Relaxed structures: amorphous Co70Fe15P15

A learned potential made each cell by melting and quenching, and DFT then relaxed it at 0 K.

A cell of the glass, with its volume free (Co69Fe15P15), relaxed in r2SCAN:
99
Lattice="10.3155 0 0 0 10.3155 0 0 0 10.3155" pbc="T T T"
Co 1.375 0.623 0.192
P 2.85 2.288 0.171
Fe 0.063 9.087 0.213
Fe 8.498 6.908 0.326
Co 9.47 1.276 0.394
Co 3.72 0.157 0.559
Co 2.43 4.375 0.755
Co 4.012 7.961 0.791
Co 5.946 6.381 0.897
Co 1.858 6.858 0.93
Co 6.136 0.516 0.965
Co 10.198 5.323 1.309
P 6.073 8.65 1.344
Co 8.342 9.426 1.321
Co 4.379 2.561 1.705
P 6.577 2.82 1.709
Fe 0.883 2.866 1.673
Co 1.988 9.119 1.753
Co 8.858 3.209 1.851
Co 3.876 5.677 1.914
Co 7.699 5.202 2.081
Co 10.172 7.715 2.065
Co 2.319 1.156 2.245
Co 8.109 1.068 2.439
Co 7.684 7.456 2.45
Co 0.12 0.033 2.69
Co 4.341 9.704 2.663
Co 5.576 4.432 2.931
Fe 1.55 5.814 3.063
Co 2.862 3.608 3.246
Fe 3.104 7.657 3.215
Co 5.937 1.435 3.332
Co 5.361 7.224 3.262
Co 6.629 9.551 3.362
P 9.724 1.995 3.58
P 3.797 1.359 3.707
Co 10.306 4.118 3.724
Co 9.333 6.258 3.665
Co 7.635 3.414 3.96
Fe 8.856 8.921 4.026
Co 0.796 8.166 4.102
Co 2.286 9.923 4.128
Co 1.461 1.988 4.437
Co 7.117 6.043 4.399
Co 3.845 5.345 4.58
Fe 8.021 0.979 4.858
Co 4.948 2.713 4.965
P 1.743 4.574 5.04
P 6.672 8.221 5.052
Co 4.433 8.854 5.191
P 5.958 4.524 5.285
Co 0.142 0.106 5.403
Co 2.598 7.344 5.483
Co 5.982 0.44 5.742
Co 9.631 2.533 5.734
Fe 8.825 4.76 5.661
Co 0.423 6.214 5.653
Fe 3.262 0.981 5.832
Fe 5.083 6.605 6.144
Co 3.017 3.282 6.198
Co 8.334 7.27 6.157
P 10.275 8.391 6.332
Co 7.117 2.642 6.354
Co 8.255 9.709 6.527
Co 2.169 9.457 6.742
Co 1.229 1.712 6.965
Co 0.749 4.065 7.074
Co 7.001 5.183 7.112
Co 2.637 5.546 7.051
Co 6.192 8.562 7.223
P 4.482 10.016 7.223
Co 4.801 2.087 7.317
Co 9.066 1.261 7.722
Co 4.716 4.587 7.687
Co 3.734 7.836 7.733
Co 9.49 5.82 7.823
Co 1.293 7.347 7.757
Fe 8.864 3.532 7.953
Fe 6.674 0.644 8.205
P 7.552 6.954 8.28
Co 0.526 10.125 8.292
P 6.432 3.287 8.386
Co 9.284 8.222 8.401
Fe 2.861 0.824 8.553
Co 2.865 3.441 8.569
Co 5.477 6.64 8.882
Co 0.682 2.521 9.175
Co 1.006 5.003 9.252
Fe 3.222 6.075 9.342
Co 4.865 9.392 9.267
P 8.571 10.104 9.337
Co 2.32 8.764 9.507
Co 4.98 1.884 9.63
Co 7.449 5.003 9.572
Co 7.025 8.645 9.637
P 0.319 7.012 9.681
Co 7.454 2.462 10.094
P 9.378 3.815 10.171
Fe 5.079 4.297 10.29

A cell of the glass, with its volume free (Co71Fe15P15), relaxed in r2SCAN:
101
Lattice="10.3987 0 0 0 10.3987 0 0 0 10.3987" pbc="T T T"
Co 8.504 2.341 0.023
Co 4.411 3.974 0.046
Co 0.773 1.698 0.102
Co 6.227 5.98 0.246
Co 6.201 10.208 0.196
Co 3.906 9.423 0.528
Co 8.779 6.351 0.641
Fe 0.023 8.337 0.614
Co 3.331 1.511 0.768
Co 5.996 2.289 0.79
Fe 10.314 3.944 0.776
Co 3.838 6.509 0.842
Co 2.284 3.727 1.278
Co 7.598 4.257 1.291
Co 9.845 0.391 1.45
Co 1.123 6.024 1.433
P 2.162 7.899 1.368
Fe 5.662 8.142 1.397
Co 1.764 10.079 1.407
Co 8.103 8.726 1.743
Fe 7.545 0.822 1.95
Co 5.433 4.666 2.055
Co 5.085 0.32 2.449
Co 4.168 2.781 2.446
Fe 1.115 1.867 2.517
Co 8.863 2.758 2.54
Co 7.194 6.458 2.454
P 9.788 7.2 2.463
Co 9.447 5.126 2.832
Co 3.634 8.493 2.829
P 1.134 4.538 3.032
Co 3.169 5.471 3.023
P 5.067 6.619 3.12
Co 6.37 2.613 3.183
Co 10.302 9.165 3.213
P 2.952 0.296 3.262
Co 6.152 8.636 3.611
Co 1.418 6.964 3.715
P 8.155 9.788 3.669
Co 7.332 4.584 3.811
Co 9.504 1.088 3.992
Co 2.59 3.299 4.079
Co 8.438 7.663 4.09
Co 4.977 4.424 4.434
Co 6.674 0.795 4.535
Co 0.167 3.242 4.479
Co 4.424 1.639 4.589
Co 2.143 9.089 4.802
Co 1.752 1.217 4.923
Co 6.516 6.588 4.981
Co 3.971 7.212 4.99
Co 4.478 9.707 4.989
Fe 8.209 2.888 5.098
Co 9.151 5.626 5.13
P 0.123 10.059 5.268
Co 10.331 7.909 5.474
Co 2.801 5.208 5.61
Co 7.175 9.135 5.682
P 3.806 3.234 5.937
P 1.906 7.169 5.979
Fe 10.149 1.683 6.379
Co 7.319 4.803 6.399
P 10.052 4.034 6.451
Fe 7.884 0.927 6.62
Fe 5.975 2.728 6.56
Co 1.698 3.148 6.639
Co 5.156 5.462 6.621
Co 8.253 7.335 6.595
Fe 5.553 0.286 6.775
Fe 5.541 7.867 6.817
Co 3.37 1.264 7.001
Fe 3.348 9.023 7.106
Co 1.343 10.123 7.065
Co 9.357 9.471 7.184
Co 1.382 5.309 7.605
Co 8.332 3.115 7.737
Co 9.288 5.593 7.727
Co 3.296 6.7 7.675
Co 0.748 7.698 7.804
Co 3.781 4.113 7.93
P 1.219 1.566 8.177
Fe 7.156 9.223 8.197
Co 6.945 6.37 8.345
Co 9.424 1.147 8.595
Co 6.944 1.317 8.821
Co 0.074 3.523 8.771
P 4.733 9.978 8.761
Fe 6.355 3.886 8.88
Co 9.106 7.822 8.913
Fe 4.671 1.906 9.083
P 4.733 5.776 9.053
Co 2.654 0.212 9.223
Co 0.415 9.752 9.285
Co 2.459 2.927 9.355
Co 5.142 7.935 9.35
Co 2.357 8.114 9.519
P 8.533 4.632 9.569
Co 0.261 6.123 9.568
Co 2.397 5.329 9.72
Co 8.53 10.023 10.065
P 7.312 7.92 10.191

A cell of the glass, with its volume free (Co69Fe15P15), relaxed in r2SCAN:
99
Lattice="10.3215 0 0 0 10.3215 0 0 0 10.3215" pbc="T T T"
Co 1.264 2.662 0.033
Co 9.218 3.582 0.027
Co 6.863 4.231 0.075
Fe 1.203 0.222 0.215
P 2.064 4.811 0.196
Co 4.916 7.897 0.233
Co 7.393 1.36 0.278
Co 3.264 1.546 0.475
P 8.894 10.028 0.746
Co 5.146 0.166 0.899
Co 0.672 6.327 1.023
Co 5.451 2.541 1.139
P 1.045 8.476 1.113
Co 6.944 6.619 1.215
Co 9.768 1.691 1.362
Co 5.005 5.152 1.395
Co 6.884 9.133 1.468
Co 3.141 6.823 1.628
Co 9.125 7.973 1.587
P 8.668 5.141 1.745
Fe 3.113 9.376 1.662
Co 0.63 3.981 1.892
Fe 3.134 3.571 2.003
Fe 7.673 3.062 2.071
Co 1.649 1.63 2.405
P 5.281 7.662 2.385
Co 4.055 1.377 2.692
Co 6.482 1.116 2.843
Co 0.104 10.006 2.825
P 1.752 5.68 2.958
Co 1.389 7.884 3.147
P 8.692 1.216 3.23
Co 5.472 3.441 3.287
Co 9.96 5.877 3.316
Co 5.127 9.667 3.285
Co 7.79 6.936 3.474
Co 7.855 9.412 3.543
Co 9.549 3.234 3.581
Co 5.669 5.893 3.662
Co 3.595 5.055 3.856
P 9.718 8.076 3.92
Co 3.647 7.722 3.95
Fe 2.557 10.126 3.977
Fe 7.634 4.58 4.151
Co 3.048 2.658 4.451
Co 1.129 4.171 4.533
Co 0.835 1.566 4.598
Co 7.325 2.32 4.812
Co 6.122 8.024 4.759
Co 4.903 1.342 4.963
Co 9.147 0.306 5.123
Fe 1.714 6.633 5.237
Co 0.726 9.249 5.398
P 4.482 9.331 5.392
Co 5.278 3.938 5.505
Co 9.214 5.764 5.566
Fe 8.509 8.179 5.733
Fe 6.758 10.206 5.668
P 6.972 6.416 5.942
Fe 4.428 6.573 5.887
Fe 9.406 3.212 5.998
Co 2.991 4.631 6.071
Co 2.555 0.679 6.199
P 1.65 2.864 6.487
Co 2.759 8.535 6.509
Co 7.266 4.456 6.75
Co 0.645 4.979 6.808
Co 0.298 1.089 6.933
P 8.373 1.284 6.888
Co 6.211 2.009 6.907
Co 3.959 2.613 7.094
Co 0.414 7.547 7.154
Co 4.617 0.056 7.286
Co 6.496 8.308 7.254
Co 9.142 9.481 7.517
Co 2.531 6.411 7.579
Co 4.655 5.055 7.704
Co 8.425 6.775 7.791
Co 4.367 7.766 8.137
Co 1.313 9.671 8.071
P 9.015 4.676 8.197
Co 0.199 3.017 8.322
Co 7.15 0.267 8.385
Co 2.351 4.122 8.417
Co 2.381 1.537 8.51
Co 8.005 2.733 8.488
P 5.939 3.507 8.496
Fe 0.584 5.906 8.976
Fe 6.18 6.228 9.12
Co 9.624 0.877 9.239
Co 5.117 1.478 9.166
P 5.537 9.458 9.172
Fe 10.057 8.319 9.468
Co 3.356 9.884 9.465
Co 2.144 7.858 9.565
Fe 7.645 8.355 9.587
Co 3.715 6.027 9.686
Co 4.159 3.657 9.878
Co 8.729 6.106 10.069

A cell of the glass, with its volume free (Co71Fe15P15), relaxed in r2SCAN:
101
Lattice="10.4146 0 0 0 10.4146 0 0 0 10.4146" pbc="T T T"
Co 5.789 5.246 0.083
Co 3.564 4.087 0.248
Co 8.167 6.48 0.322
Fe 9.616 1.623 0.429
Co 3.606 1.713 0.423
P 1.616 6.64 0.567
Fe 4.103 9.516 0.58
Co 8.121 3.99 0.673
Co 1.65 0.246 0.783
Co 10.33 5.271 0.77
Co 5.688 7.674 0.766
Co 6.808 9.971 0.844
Co 1.296 3.031 1.228
Co 10.277 7.799 1.453
Co 7.591 1.809 1.672
Co 5.555 3.477 1.807
Co 9.306 10.124 1.782
Fe 5.262 0.969 1.921
Co 2.757 8.002 1.891
P 6.775 5.681 2.095
Co 4.486 5.75 2.139
Co 7.624 8.05 2.096
P 3.332 3.587 2.321
Co 1.96 5.318 2.319
Co 3.125 0.188 2.593
P 0.968 1.037 2.711
Co 9.717 2.412 2.737
Co 9.037 6.11 2.661
Co 5.226 9.038 2.795
P 0.039 4.45 3.029
Co 0.991 9.157 2.99
Co 7.907 3.994 3.158
Fe 7.332 10.342 3.217
P 6.374 2.387 3.547
P 3.154 6.703 3.63
Co 1.645 2.954 3.651
Co 4.216 2.347 3.823
Co 9.165 8.353 3.782
Co 5.639 4.524 4.029
Co 9.859 0.215 4.128
Fe 0.643 6.729 4.082
Co 3.067 8.785 4.233
P 6.816 8.304 4.317
Co 8.23 1.804 4.443
Co 3.362 4.663 4.438
Co 7.317 6.187 4.42
P 3.955 0.388 4.677
Co 1.764 0.5 4.846
Co 9.32 5.006 4.957
Co 6.065 1.23 5.407
Co 1.174 4.599 5.375
Co 0.655 8.672 5.368
Co 5.265 9.329 5.446
Co 0.02 2.32 5.538
Co 7.981 9.801 5.522
Co 7.141 3.596 5.704
Co 2.564 2.619 5.825
Co 2.635 6.78 5.751
Co 9.077 7.381 5.937
Co 4.752 3.232 6.014
Fe 5.305 5.631 6.046
P 10.198 0.186 6.304
Co 6.797 7.731 6.551
Fe 2.786 9.273 6.596
P 4.494 7.702 6.68
Co 8.19 1.485 6.776
P 9.288 3.71 6.819
Co 7.806 5.49 6.857
Co 4.139 0.791 7.008
Co 3.027 4.747 6.967
Fe 0.478 6.279 6.997
Co 1.633 1.077 7.273
Fe 6.406 10.153 7.398
Co 1.003 3.549 7.576
Co 6.102 2.037 7.667
Co 0.75 8.898 7.739
Fe 8.784 9.46 7.826
Co 5.74 4.261 8.01
Co 2.466 7.11 8.124
Fe 9.946 1.592 8.263
Fe 3.611 2.687 8.373
Co 8.335 7.265 8.362
Co 5.651 6.72 8.479
Co 8.009 3.163 8.655
Co 9.576 5.139 8.723
Fe 4.321 8.744 8.718
P 3.991 5.227 8.855
Co 2.788 0.145 9.023
P 7.403 5.27 9.063
Co 6.655 8.744 9.236
Co 7.728 0.766 9.344
Fe 1.698 5.016 9.311
Co 5.195 0.564 9.397
Co 0.041 7.271 9.422
Co 1.577 2.066 9.534
Co 0.039 10.108 9.62
P 10.294 3.488 9.83
Co 1.989 8.612 9.982
Fe 5.983 2.692 10.068
Co 3.707 6.792 10.32
Co 8.711 8.799 10.339
